Relaxed point defects in KNaLa2TiVO8 (P4mm)

Each is one defect in a periodic cell, named by the atoms that it adds and removes. Nearby atoms may have rearranged, and its site needn't be the most stable one. Unless it was free, the lattice is the bulk crystal's, which may come from another functional.

One interstitial He atom (HeK4La8Na4O32Ti4V4), relaxed in r2SCAN with the lattice free:
57
Lattice="-7.6242 0 -0.0005 3.8135 -3.8159 -13.1637 0.0028 -15.2636 -26.328" pbc="T T T"
K 1.939 -17.198 -34.043
K -1.874 -17.137 -34.045
Na -3.771 -15.26 -31.545
Na 0.022 -15.26 -31.548
O -5.687 -15.26 -29.442
O -3.781 -13.349 -29.4
O 0.031 -13.349 -29.398
O -1.875 -15.26 -29.22
La -3.816 -15.26 -27.754
La 0.066 -15.26 -27.754
O 1.937 -13.414 -27.288
O -1.875 -13.212 -27.275
O -3.869 -11.444 -25.389
O 0.119 -11.444 -25.389
La -1.875 -13.368 -24.902
La -5.687 -13.32 -24.903
O -1.875 -11.444 -23.266
O -3.781 -13.348 -23.227
O 0.031 -13.348 -23.227
O 1.937 -11.444 -23.169
Ti -3.773 -11.444 -22.781
Ti 0.023 -11.444 -22.781
O -3.744 -11.444 -21.038
O -0.007 -11.444 -21.038
K 1.937 -9.567 -20.881
K -1.875 -9.506 -20.88
He 1.935 -7.628 -19.266
O -5.687 -9.825 -18.273
O -1.877 -9.483 -18.287
Na -3.68 -7.628 -18.141
Na -0.074 -7.628 -18.139
V -5.688 -9.58 -16.626
V -1.876 -9.539 -16.612
O -5.688 -7.628 -16.425
O -1.876 -7.628 -16.21
O -3.783 -5.723 -16.235
O 0.03 -5.723 -16.235
La -3.816 -7.628 -14.597
La 0.064 -7.628 -14.597
O 1.936 -5.86 -14.111
O -1.876 -5.659 -14.124
O -3.86 -3.812 -12.23
O 0.107 -3.812 -12.229
La -1.876 -5.753 -11.739
La -5.688 -5.704 -11.739
O -3.783 -5.724 -10.064
O 0.03 -5.724 -10.063
O -1.876 -3.812 -10.112
O 1.936 -3.812 -10.037
Ti -3.777 -3.812 -9.635
Ti 0.025 -3.812 -9.634
O -3.765 -3.812 -7.899
O 0.012 -3.812 -7.899
O -5.69 -1.957 -5.123
O -1.877 -1.615 -5.109
V -1.877 -1.86 -3.462
V -5.69 -1.901 -3.448
